Relaxed structures from a DFT study of interstitial Mn in SiGe (F-43m)

They can include metastable forms and reference structures, such as a clean host or a free molecule. Learned potentials proposed many of the starting structures, and made any amorphous part.

A periodic cell (Ge128MnSi128, net moment 3 μB), relaxed in HSE06:
257
Lattice="-11.1025 11.1025 11.1025 11.1025 -11.1025 11.1025 11.1025 11.1025 -11.1025" pbc="T T T"
Ge 8.328 8.325 -8.321
Ge 11.102 11.098 -8.33
Si 9.716 6.938 -6.935
Si 6.95 9.703 -6.922
Si 12.49 9.712 -6.94
Si 9.719 12.48 -6.934
Ge 13.879 5.552 -5.551
Ge 8.327 5.55 -5.549
Ge 5.555 8.322 -5.542
Ge 11.103 8.326 -5.549
Ge 8.331 11.099 -5.542
Ge 5.547 13.884 -5.543
Si 4.164 4.163 -4.163
Si 9.715 4.162 -4.161
Si 15.276 4.168 -4.168
Si 6.94 6.934 -4.156
Si 12.491 6.938 -4.161
Si 4.163 9.716 -4.163
Si 9.719 9.713 -4.156
Si 6.937 12.49 -4.163
Si 4.162 15.271 -4.156
Ge 2.776 2.775 -2.777
Ge 8.326 2.775 -2.774
Ge 5.55 5.549 -2.772
Ge 11.105 5.549 -2.773
Ge 2.776 8.328 -2.775
Ge 8.33 8.324 -2.772
Ge 5.553 11.1 -2.774
Ge 2.779 13.874 -2.773
Ge 8.325 13.878 -2.775
Si 4.163 1.389 -1.387
Si 9.714 1.387 -1.386
Si 15.232 1.421 -1.371
Si 6.938 4.162 -1.385
Si 12.492 4.162 -1.38
Si 4.162 6.939 -1.387
Si 9.716 6.937 -1.384
Si 1.389 9.717 -1.387
Si 6.941 9.713 -1.386
Si 4.166 12.487 -1.386
Si 1.394 15.259 -1.385
Si 6.936 15.265 -1.387
Ge 2.775 0 0
Ge 13.799 0.003 0.003
Mn 16.651 0.001 0.002
Ge 5.55 2.775 0.001
Ge 11.094 2.781 0.004
Ge 16.651 2.854 0.002
Ge 2.774 5.55 -0.001
Ge 8.322 5.555 0.002
Ge 13.872 5.559 0.004
Ge 0.002 8.33 0
Ge 5.549 8.328 0.001
Ge 11.099 8.331 0.002
Ge 2.776 11.104 0.001
Ge 8.325 11.104 0
Ge 0 13.877 0.002
Ge 5.55 13.878 0.001
Ge 2.776 16.653 0.002
Ge 0.001 19.43 0.003
Si 4.163 -1.387 1.389
Si 9.714 -1.387 1.388
Si 15.231 -1.371 1.422
Si 1.386 1.387 1.387
Si 6.937 1.385 1.385
Si 12.473 1.404 1.404
Si 18.024 1.421 1.421
Si 4.161 4.163 1.388
Si 9.707 4.168 1.389
Si 15.25 4.18 1.404
Si 1.387 6.939 1.387
Si 6.935 6.942 1.389
Si 12.485 6.946 1.389
Si -1.388 9.715 1.389
Si 4.162 9.715 1.388
Si 9.712 9.718 1.389
Si 1.388 12.49 1.39
Si 6.938 12.491 1.388
Si -1.387 15.265 1.39
Si 4.163 15.266 1.39
Si 1.388 18.04 1.389
Ge 2.776 -2.777 2.775
Ge 8.326 -2.774 2.775
Ge 5.55 0.001 2.775
Ge 11.094 0.004 2.781
Ge -2.758 2.784 2.784
Ge 2.773 2.775 2.775
Ge 8.324 2.772 2.772
Ge 13.87 2.783 2.783
Ge 0 5.552 2.775
Ge 5.549 5.55 2.775
Ge 11.1 5.554 2.775
Ge 2.775 8.325 2.775
Ge 8.325 8.329 2.776
Ge 0 11.101 2.777
Ge 5.551 11.103 2.776
Ge -2.775 13.877 2.776
Ge 2.776 13.878 2.778
Ge 0 16.653 2.778
Ge 16.651 0.002 2.855
Si 4.164 -4.163 4.163
Si 9.715 -4.161 4.162
Si 15.276 -4.168 4.169
Si 6.938 -1.385 4.162
Si 12.492 -1.381 4.162
Si 4.161 1.387 4.163
Si 9.707 1.388 4.169
Si 15.25 1.404 4.181
Si 1.386 4.162 4.163
Si 6.936 4.157 4.157
Si 12.485 4.169 4.169
Si 18.034 4.161 4.162
Si -1.391 6.938 4.162
Si 4.161 6.937 4.163
Si 9.713 6.94 4.162
Si 1.388 9.712 4.164
Si 6.937 9.716 4.165
Si -1.389 12.489 4.163
Si 4.164 12.489 4.165
Si -4.161 15.266 4.163
Si 1.388 15.265 4.165
Ge 5.55 -2.772 5.549
Ge 11.105 -2.773 5.549
Ge -2.778 5.548 5.549
Ge 8.328 5.54 5.541
Ge 5.548 8.328 5.55
Ge 11.113 8.326 5.541
Ge -2.78 11.103 5.549
Ge 8.326 11.106 5.55
Ge 13.879 -5.552 5.553
Ge 8.327 -5.549 5.55
Ge 2.774 -0.001 5.551
Ge 8.322 0.001 5.555
Ge 13.872 0.004 5.559
Ge 0 2.775 5.552
Ge 5.549 2.775 5.551
Ge 11.1 2.774 5.554
Ge 2.773 5.55 5.551
Ge 13.879 5.554 5.554
Ge -5.553 8.331 5.555
Ge -0.003 8.326 5.55
Ge 2.778 11.098 5.551
Ge -5.551 13.88 5.551
Ge -0.001 13.877 5.551
Ge 5.555 13.876 5.551
Si 9.716 -6.935 6.938
Si 6.94 -4.156 6.934
Si 12.491 -4.161 6.938
Si 4.162 -1.387 6.939
Si 9.716 -1.385 6.937
Si 1.388 1.387 6.94
Si 6.935 1.389 6.942
Si 12.485 1.388 6.946
Si -1.39 4.162 6.938
Si 4.161 4.163 6.938
Si 9.713 4.161 6.94
Si -4.167 6.937 6.937
Si 1.384 6.938 6.938
Si 6.931 6.92 6.921
Si 12.492 6.94 6.94
Si -6.94 9.718 6.942
Si -1.396 9.713 6.934
Si 4.161 9.71 6.945
Si 9.733 9.722 6.921
Si -4.164 12.491 6.939
Si 1.382 12.48 6.934
Si 6.944 12.492 6.945
Ge 8.328 -8.322 8.326
Ge 5.555 -5.542 8.322
Ge 11.103 -5.549 8.326
Ge 2.776 -2.775 8.329
Ge 8.33 -2.772 8.324
Ge 0.002 0 8.331
Ge 5.549 0 8.328
Ge 11.099 0.001 8.332
Ge 2.775 2.775 8.326
Ge 8.325 2.776 8.329
Ge -0.003 5.55 8.326
Ge 5.548 5.55 8.328
Ge 11.113 5.54 8.326
Ge -5.553 5.555 8.332
Ge -8.328 8.329 8.329
Ge -2.78 8.323 8.324
Ge 2.77 8.326 8.326
Ge 8.381 8.271 8.272
Ge -5.552 11.104 8.328
Ge -0.01 11.099 8.323
Ge 5.569 11.085 8.324
Ge 2.767 13.887 8.308
Si 7.011 9.643 9.642
Si 6.95 -6.922 9.703
Si 12.49 -6.94 9.712
Si 4.163 -4.163 9.716
Si 9.719 -4.156 9.713
Si 1.389 -1.387 9.717
Si 6.94 -1.387 9.713
Si -1.388 1.389 9.715
Si 4.162 1.388 9.716
Si 9.712 1.389 9.718
Si 1.388 4.164 9.712
Si 6.937 4.164 9.716
Si -6.94 6.942 9.718
Si -1.396 6.934 9.713
Si 4.162 6.945 9.71
Si 9.733 6.92 9.722
Si -9.716 9.716 9.716
Si -4.165 9.713 9.713
Si 1.371 9.703 9.704
Si 9.709 12.492 9.71
Ge 11.102 -8.33 11.098
Ge 8.331 -5.542 11.099
Ge 5.553 -2.774 11.101
Ge 2.776 0.001 11.104
Ge 8.325 0 11.105
Ge 0.001 2.777 11.102
Ge 5.551 2.775 11.103
Ge -2.78 5.549 11.103
Ge 8.325 5.55 11.106
Ge 2.778 5.551 11.098
Ge -5.552 8.328 11.105
Ge -0.01 8.322 11.099
Ge 5.569 8.325 11.085
Ge -2.777 11.1 11.101
Ge 8.329 11.085 11.085
Si 9.719 -6.934 12.48
Si 6.937 -4.163 12.49
Si 4.166 -1.387 12.488
Si 1.388 1.39 12.49
Si 6.938 1.388 12.491
Si -1.389 4.163 12.489
Si 4.164 4.165 12.49
Si -4.164 6.939 12.491
Si 1.382 6.934 12.48
Si 6.943 6.945 12.492
Si 9.708 9.709 12.492
Ge 5.547 -5.544 13.884
Ge 2.779 -2.774 13.875
Ge 8.325 -2.776 13.878
Ge 0 0.002 13.878
Ge 5.55 0.001 13.878
Ge -2.775 2.775 13.877
Ge 2.776 2.777 13.878
Ge -5.551 5.55 13.88
Ge -0.002 5.551 13.877
Ge 5.555 5.551 13.876
Ge 2.766 8.308 13.887
Si 4.162 -4.156 15.271
Si 1.394 -1.385 15.259
Si 6.936 -1.387 15.265
Si -1.386 1.389 15.265
Si 4.163 1.389 15.266
Si -4.161 4.163 15.266
Si 1.388 4.165 15.265
Ge 2.776 0.002 16.653
Ge 0 2.778 16.653
Si 1.388 1.389 18.04
Ge 0.001 0.003 19.431

A periodic cell (Ge128MnSi128, charge +2, net moment 5 μB), relaxed in DD-r2SCAN (7.7% exact exchange):
257
Lattice="-11.0769 11.0769 11.0769 11.0769 -11.0769 11.0769 11.0769 11.0769 -11.0769" pbc="T T T"
Si 9.695 9.689 -9.686
Ge 8.306 8.309 -8.305
Si 9.688 6.927 -6.919
Si 6.923 9.692 -6.92
Ge 8.305 5.539 -5.54
Ge 13.843 5.551 -5.541
Ge 5.538 8.307 -5.539
Ge 11.076 8.31 -5.539
Ge 8.307 11.077 -5.539
Ge 5.538 13.847 -5.539
Si 4.154 4.154 -4.155
Si 9.686 4.157 -4.15
Si 6.921 6.923 -4.155
Si 12.457 6.929 -4.15
Si 9.692 9.694 -4.155
Si 6.923 12.462 -4.157
Si 4.155 15.231 -4.155
Si 15.211 4.172 -4.135
Ge 2.773 2.77 -2.769
Ge 13.836 2.779 -2.76
Ge 5.539 5.538 -2.772
Ge 11.074 5.541 -2.771
Ge 8.308 8.307 -2.774
Ge 5.538 11.077 -2.776
Ge 8.306 13.845 -2.773
Si 4.154 1.383 -1.385
Si 9.686 1.388 -1.381
Si 15.211 1.404 -1.367
Si 1.387 4.152 -1.387
Si 6.919 4.15 -1.388
Si 12.451 4.163 -1.375
Si 4.149 6.92 -1.391
Si 9.69 6.925 -1.388
Si 6.922 9.693 -1.394
Si 4.154 12.461 -1.394
Si 1.386 15.229 -1.388
Ge 2.771 0.001 0
Ge 8.305 -0.001 0
Ge 13.843 -0.002 0.013
Ge 19.386 0.002 0.013
Ge 0.009 2.774 0.009
Ge 5.539 2.767 -0.001
Ge 11.074 2.768 0.002
Ge 16.617 2.772 0.013
Ge 2.77 5.536 -0.002
Ge 8.312 5.529 -0.01
Ge 13.847 5.541 0.002
Ge 5.54 8.305 -0.013
Ge 11.086 8.303 -0.01
Ge 2.766 11.079 -0.013
Ge 8.31 11.075 -0.013
Ge 5.535 13.849 -0.013
Ge 2.763 16.625 -0.01
Ge 0.001 19.386 0.002
Si 4.155 -1.384 1.384
Si 9.688 -1.381 1.388
Si 15.231 -1.384 1.393
Si 1.388 1.381 1.388
Si 6.921 1.384 1.384
Si 12.457 1.388 1.39
Si 17.999 1.384 1.393
Si 4.15 4.148 1.381
Si -1.387 4.152 1.387
Si 9.69 4.151 1.386
Si 15.226 4.157 1.39
Si 1.375 6.913 1.375
Si 6.909 6.904 1.365
Si 12.464 6.925 1.386
Si 4.134 9.673 1.366
Si 9.711 9.705 1.365
Si 1.365 12.448 1.365
Si 6.942 12.481 1.366
Si -1.388 15.229 1.386
Si 4.166 15.25 1.365
Si 1.386 18.003 1.386
Ge 8.366 8.249 2.71
Ge 5.538 11.077 2.715
Ge 2.71 13.905 2.71
Ge 2.768 -2.765 2.768
Ge 8.306 -2.766 2.771
Ge 13.845 -2.77 2.774
Ge 0 0.001 2.771
Ge 5.538 0 2.769
Ge 11.076 -0.001 2.771
Ge 16.615 0 2.775
Ge -2.769 2.77 2.773
Ge 2.77 2.766 2.771
Ge 8.308 2.765 2.768
Ge 13.847 2.768 2.772
Ge -0.003 5.536 2.771
Ge 5.54 5.526 2.767
Ge 11.086 5.529 2.764
Ge 2.759 8.298 2.759
Ge -0.013 11.079 2.767
Ge -0.01 16.625 2.764
Si 9.695 -4.148 4.15
Si 1.381 4.148 4.15
Si -1.391 6.92 4.15
Si 4.134 6.905 4.135
Si 6.984 9.631 4.092
Si 1.366 9.673 4.134
Si 4.092 12.523 4.092
Si 15.231 -4.154 4.154
Si 4.154 -4.145 4.154
Si 1.384 -1.384 4.155
Si 6.923 -1.382 4.154
Si 12.461 -1.383 4.154
Si -1.385 1.383 4.154
Si 4.153 1.382 4.154
Si 9.692 1.384 4.155
Si 15.23 1.385 4.157
Si 6.922 4.145 4.154
Si -4.156 4.154 4.154
Si 12.464 4.15 4.157
Si 9.711 6.904 4.167
Si -1.394 12.461 4.154
Si -4.155 15.231 4.155
Si 1.365 15.25 4.167
Ge 8.31 -5.526 5.541
Ge 13.848 -5.538 5.539
Ge 5.538 -2.763 5.538
Ge 11.077 -2.767 5.539
Ge 2.768 0 5.538
Ge 8.308 0 5.538
Ge 13.845 0 5.538
Ge -0.001 2.767 5.539
Ge 5.538 2.763 5.538
Ge 11.077 2.767 5.537
Ge -2.772 5.538 5.539
Ge 2.766 5.526 5.541
Ge 8.31 5.526 5.536
Ge 13.848 5.538 5.537
Ge -5.539 8.307 5.538
Ge -0.013 8.305 5.541
Ge 5.538 8.253 5.538
Ge 11.089 8.305 5.536
Ge -2.776 11.077 5.538
Ge 2.714 11.077 5.538
Mn 5.538 11.077 5.538
Ge 8.361 11.077 5.538
Ge -5.539 13.847 5.538
Ge -0.013 13.849 5.536
Ge 5.538 13.9 5.538
Si 9.711 -6.904 6.91
Si 12.464 -4.15 6.919
Si 6.922 -4.145 6.922
Si 4.153 -1.382 6.923
Si 9.692 -1.384 6.922
Si 15.23 -1.385 6.92
Si 1.384 1.384 6.922
Si 6.923 1.382 6.923
Si 12.461 1.383 6.922
Si 4.154 4.145 6.922
Si 9.695 4.148 6.927
Si -1.389 4.15 6.919
Si -4.155 6.923 6.922
Si 1.365 6.904 6.91
Si 6.942 6.905 6.942
Si 12.467 6.92 6.927
Si -6.921 9.692 6.923
Si -1.394 9.693 6.922
Si 9.71 9.673 6.942
Si -4.157 12.462 6.923
Si 1.366 12.481 6.942
Si 4.092 9.631 6.984
Si 6.984 12.523 6.984
Ge 5.54 -5.526 8.31
Ge 11.086 -5.529 8.313
Ge 2.77 -2.766 8.306
Ge 8.308 -2.765 8.308
Ge 13.847 -2.768 8.304
Ge 0 -0.001 8.305
Ge 5.538 0 8.308
Ge 11.076 0.001 8.305
Ge 2.768 2.765 8.308
Ge 8.306 2.766 8.306
Ge 13.845 2.77 8.303
Ge -5.54 5.539 8.305
Ge -0.01 5.529 8.313
Ge 5.535 5.526 8.31
Ge 11.078 5.536 8.306
Ge -8.305 8.309 8.306
Ge -2.774 8.307 8.308
Ge 8.317 8.298 8.317
Ge -5.539 11.077 8.308
Ge -0.013 11.075 8.31
Ge -2.773 13.845 8.306
Ge 8.366 -8.249 8.366
Ge 2.71 8.249 8.367
Ge 5.538 11.077 8.362
Si 9.711 -9.705 9.711
Si 6.909 -6.904 9.711
Si 9.69 -4.151 9.69
Si 4.149 -4.148 9.696
Si 1.388 -1.381 9.689
Si 6.921 -1.384 9.692
Si 12.457 -1.388 9.686
Si -1.382 1.388 9.686
Si 4.155 1.384 9.692
Si 9.688 1.381 9.689
Si 6.926 4.148 9.696
Si -4.151 4.157 9.686
Si 1.386 4.151 9.69
Si -6.92 6.927 9.689
Si -1.388 6.925 9.69
Si 4.166 6.904 9.711
Si 9.701 6.913 9.702
Si -9.687 9.689 9.696
Si -4.155 9.694 9.692
Si 1.365 9.705 9.711
Si 6.942 9.673 9.71
Ge 8.312 -5.529 11.086
Ge 5.539 -2.767 11.077
Ge 11.074 -2.768 11.075
Ge 2.771 -0.001 11.076
Ge 8.305 0.001 11.076
Ge 0.002 2.768 11.075
Ge 5.537 2.767 11.077
Ge 11.067 2.774 11.067
Ge -2.771 5.541 11.075
Ge 2.763 5.529 11.086
Ge 8.305 5.536 11.079
Ge -5.54 8.31 11.076
Ge -0.01 8.302 11.086
Ge 5.535 8.305 11.089
Si 6.919 -4.15 12.465
Si 4.154 -1.383 12.461
Si 9.686 -1.388 12.458
Si 1.39 1.388 12.458
Si 6.922 1.383 12.461
Si -1.376 4.163 12.452
Si 4.157 4.15 12.465
Si -4.151 6.929 12.458
Si 1.386 6.925 12.464
Si 6.926 6.92 12.467
Ge 5.539 -5.538 13.848
Ge 2.773 -2.77 13.845
Ge 8.304 -2.768 13.847
Ge 0.012 -0.002 13.843
Ge 5.538 0 13.846
Ge -2.76 2.779 13.836
Ge 2.772 2.768 13.847
Ge 8.303 2.77 13.845
Ge 0.002 5.541 13.848
Ge 5.537 5.538 13.848
Ge -5.541 5.551 13.843
Si 4.154 -4.154 15.232
Si 1.393 -1.384 15.231
Si 6.919 -1.385 15.23
Si -1.367 1.404 15.211
Si 4.156 1.385 15.23
Si -4.135 4.172 15.211
Si 1.39 4.157 15.227
Ge 2.775 0 16.615
Ge 0.012 2.772 16.618
Si 1.393 1.384 17.999
Ge 0.012 0.002 19.387

A periodic cell (Ge128MnSi128, charge +1, net moment 4 μB), relaxed in DD-r2SCAN (7.7% exact exchange):
257
Lattice="-11.0769 11.0769 11.0769 11.0769 -11.0769 11.0769 11.0769 11.0769 -11.0769" pbc="T T T"
Si 9.712 9.674 -9.676
Ge 8.315 8.302 -8.3
Si 9.698 6.918 -6.916
Si 6.939 9.674 -6.902
Si 9.696 12.453 -6.919
Ge 8.306 5.537 -5.536
Ge 13.843 5.546 -5.546
Ge 5.539 8.302 -5.526
Ge 11.079 8.31 -5.536
Ge 8.311 11.077 -5.528
Ge 5.538 13.85 -5.528
Si 4.157 4.151 -4.15
Si 9.69 4.153 -4.152
Si 15.239 4.169 -4.168
Si 12.462 6.925 -4.152
Si 6.924 6.917 -4.146
Si 4.154 9.693 -4.148
Si 9.695 9.69 -4.147
Si 6.922 12.461 -4.149
Si 4.151 15.234 -4.147
Ge 2.771 2.768 -2.768
Ge 8.305 2.769 -2.769
Ge 5.538 5.536 -2.764
Ge 11.069 5.546 -2.772
Ge 2.769 8.308 -2.766
Ge 8.306 8.308 -2.766
Ge 5.538 11.077 -2.765
Ge 2.769 13.845 -2.766
Si 4.155 1.385 -1.383
Si 9.688 1.384 -1.383
Si 15.188 1.47 -1.427
Si 1.391 4.157 -1.386
Si 6.923 4.152 -1.381
Si 12.447 4.169 -1.375
Si 4.155 6.924 -1.383
Si 9.689 6.926 -1.381
Si 1.385 9.694 -1.383
Si 6.923 9.693 -1.382
Si 4.154 12.462 -1.382
Si 1.387 15.228 -1.381
Ge 2.772 0 0
Ge 13.833 -0.001 -0.001
Mn 16.628 0.013 0.014
Ge 0.009 2.773 0
Ge 5.538 2.769 0.002
Ge 11.072 2.768 0
Ge 16.604 2.843 -0.011
Ge 2.771 5.54 0.001
Ge 8.307 5.538 0.001
Ge 13.84 5.55 0.001
Ge 0.001 8.31 0.001
Ge 5.539 8.308 0.001
Ge 11.074 8.312 0
Ge 2.769 11.078 0.001
Ge 8.307 11.078 0
Ge -0.001 13.846 0.001
Ge 5.539 13.846 0
Ge 2.773 16.613 0
Ge 0.011 19.379 0.001
Si 4.155 -1.384 1.385
Si 9.688 -1.384 1.384
Si 1.389 1.384 1.384
Si 6.921 1.383 1.383
Si 12.459 1.393 1.394
Si 18.013 1.398 1.4
Si 4.154 4.154 1.385
Si 9.69 4.155 1.387
Si 15.212 4.174 1.401
Si 1.383 6.922 1.383
Si 6.922 6.923 1.385
Si 12.455 6.931 1.387
Si -1.385 9.693 1.385
Si 4.152 9.691 1.384
Si 9.69 9.695 1.385
Si 1.384 12.461 1.385
Si 6.921 12.46 1.384
Si -1.384 15.229 1.387
Si 4.156 15.229 1.385
Si 1.392 17.994 1.387
Si 15.19 -1.425 1.471
Ge 2.771 -2.768 2.768
Ge 8.305 -2.769 2.77
Ge 0.009 0 2.774
Ge 5.538 0.002 2.77
Ge 11.072 0 2.769
Ge 16.604 -0.011 2.846
Ge -2.756 2.784 2.784
Ge 2.77 2.77 2.77
Ge 8.306 2.766 2.766
Ge 13.839 2.777 2.777
Ge 0 5.539 2.77
Ge 5.538 5.539 2.769
Ge 11.075 5.54 2.769
Ge -2.769 8.309 2.77
Ge 2.767 8.306 2.767
Ge 8.307 8.308 2.768
Ge 0 11.077 2.769
Ge 5.536 11.075 2.767
Ge 2.769 13.846 2.768
Ge 8.304 13.843 2.769
Ge 0.001 16.614 2.769
Si 6.921 4.149 4.149
Si -1.39 12.46 4.149
Si 4.157 -4.15 4.151
Si 9.69 -4.153 4.153
Si 15.239 -4.168 4.169
Si 1.391 -1.387 4.158
Si 6.923 -1.382 4.153
Si 12.447 -1.376 4.169
Si 4.154 1.385 4.155
Si 9.69 1.387 4.155
Si 15.211 1.401 4.175
Si 1.383 4.152 4.152
Si 12.456 4.16 4.161
Si 17.991 4.158 4.158
Si -1.387 6.922 4.152
Si 4.15 6.922 4.152
Si 9.691 6.924 4.152
Si -4.154 9.693 4.155
Si 1.383 9.689 4.152
Si 6.922 9.693 4.15
Si 4.154 12.461 4.15
Si -4.152 15.229 4.155
Si 1.385 15.23 4.152
Ge 8.306 -5.536 5.538
Ge 13.843 -5.546 5.546
Ge 5.538 -2.765 5.536
Ge 11.069 -2.772 5.546
Ge 2.771 0.001 5.54
Ge 8.307 0.001 5.539
Ge 0 2.77 5.539
Ge 5.538 2.769 5.539
Ge 11.075 2.768 5.541
Ge -2.769 5.539 5.539
Ge 2.768 5.537 5.537
Ge 8.31 5.529 5.529
Ge 13.848 5.541 5.541
Ge -5.538 8.31 5.54
Ge -0.002 8.307 5.537
Ge 5.538 8.309 5.533
Ge 11.084 8.305 5.531
Ge -2.77 11.077 5.539
Ge 2.77 11.077 5.533
Ge 8.306 11.077 5.534
Ge -5.538 13.846 5.539
Ge -0.01 13.849 5.529
Ge 5.538 13.845 5.534
Ge 13.84 0.001 5.551
Si 9.698 -6.916 6.918
Si 12.462 -4.152 6.926
Si 6.924 -4.146 6.918
Si 4.155 -1.383 6.924
Si 9.689 -1.381 6.927
Si 1.383 1.383 6.922
Si 6.922 1.385 6.923
Si 12.455 1.386 6.931
Si -1.387 4.152 6.923
Si 4.15 4.152 6.922
Si 9.691 4.152 6.925
Si -4.156 6.922 6.922
Si 1.378 6.917 6.918
Si 6.912 6.904 6.904
Si 12.463 6.925 6.925
Si -6.922 9.694 6.924
Si -1.387 9.689 6.922
Si 4.144 9.684 6.921
Si 9.707 9.701 6.909
Si -4.154 12.461 6.923
Si 1.365 12.451 6.904
Si 6.931 12.47 6.921
Ge 8.315 -8.3 8.302
Ge 5.539 -5.526 8.303
Ge 11.078 -5.536 8.31
Ge 2.769 -2.766 8.308
Ge 8.306 -2.767 8.309
Ge 0.001 0.001 8.311
Ge 5.539 0.001 8.308
Ge 11.073 0 8.313
Ge -2.769 2.77 8.31
Ge 2.767 2.767 8.306
Ge 8.307 2.768 8.308
Ge -5.538 5.54 8.311
Ge -0.002 5.537 8.307
Ge 5.538 5.533 8.309
Ge 11.084 5.531 8.305
Ge -8.305 8.308 8.308
Ge -2.772 8.306 8.306
Ge 2.763 8.302 8.302
Ge 8.351 8.257 8.257
Ge -5.538 11.078 8.308
Ge -0.006 11.077 8.309
Ge 5.537 11.076 8.296
Ge 2.718 13.89 8.257
Si 6.939 -6.903 9.674
Si 4.154 -4.149 9.693
Si 9.695 -4.147 9.69
Si 1.385 -1.383 9.694
Si 6.923 -1.383 9.693
Si -1.384 1.385 9.693
Si 4.152 1.384 9.691
Si 9.69 1.385 9.696
Si -4.154 4.155 9.693
Si 1.383 4.152 9.689
Si 6.922 4.15 9.693
Si -6.922 6.924 9.694
Si -1.387 6.922 9.689
Si 4.145 6.921 9.684
Si 9.707 6.909 9.702
Si -9.688 9.693 9.693
Si -4.155 9.691 9.691
Si 1.382 9.684 9.684
Si 7.008 9.651 9.65
Ge 8.311 -5.529 11.077
Ge 5.538 -2.766 11.077
Ge 2.769 0.001 11.078
Ge 8.307 0 11.079
Ge 0 2.769 11.078
Ge 5.536 2.766 11.076
Ge -2.77 5.539 11.078
Ge 2.77 5.533 11.077
Ge 8.306 5.534 11.077
Ge -5.538 8.308 11.078
Ge -0.006 8.309 11.077
Ge 5.537 8.295 11.076
Ge -2.773 11.075 11.076
Ge 8.381 11.066 11.066
Si 9.696 -6.919 12.453
Si 6.922 -4.149 12.461
Si 4.154 -1.383 12.462
Si 1.384 1.385 12.461
Si 6.921 1.384 12.46
Si -1.39 4.149 12.46
Si 4.154 4.15 12.461
Si -4.154 6.923 12.461
Si 1.365 6.904 12.451
Si 6.931 6.921 12.471
Ge 2.77 -2.767 13.845
Ge -0.001 0.001 13.846
Ge 5.539 0 13.846
Ge 2.769 2.768 13.847
Ge 8.304 2.768 13.843
Ge -5.538 5.538 13.846
Ge -0.01 5.529 13.85
Ge 5.538 5.534 13.846
Ge 5.538 -5.529 13.85
Ge 2.718 8.257 13.889
Si 4.151 -4.147 15.235
Si 1.388 -1.381 15.228
Si -1.384 1.387 15.229
Si 4.156 1.385 15.23
Si -4.152 4.155 15.229
Si 1.385 4.152 15.23
Ge 2.773 0 16.613
Ge 0.001 2.768 16.615
Si 1.392 1.386 17.995
Ge 0.012 0.001 19.379
Si -1.365 1.401 20.751
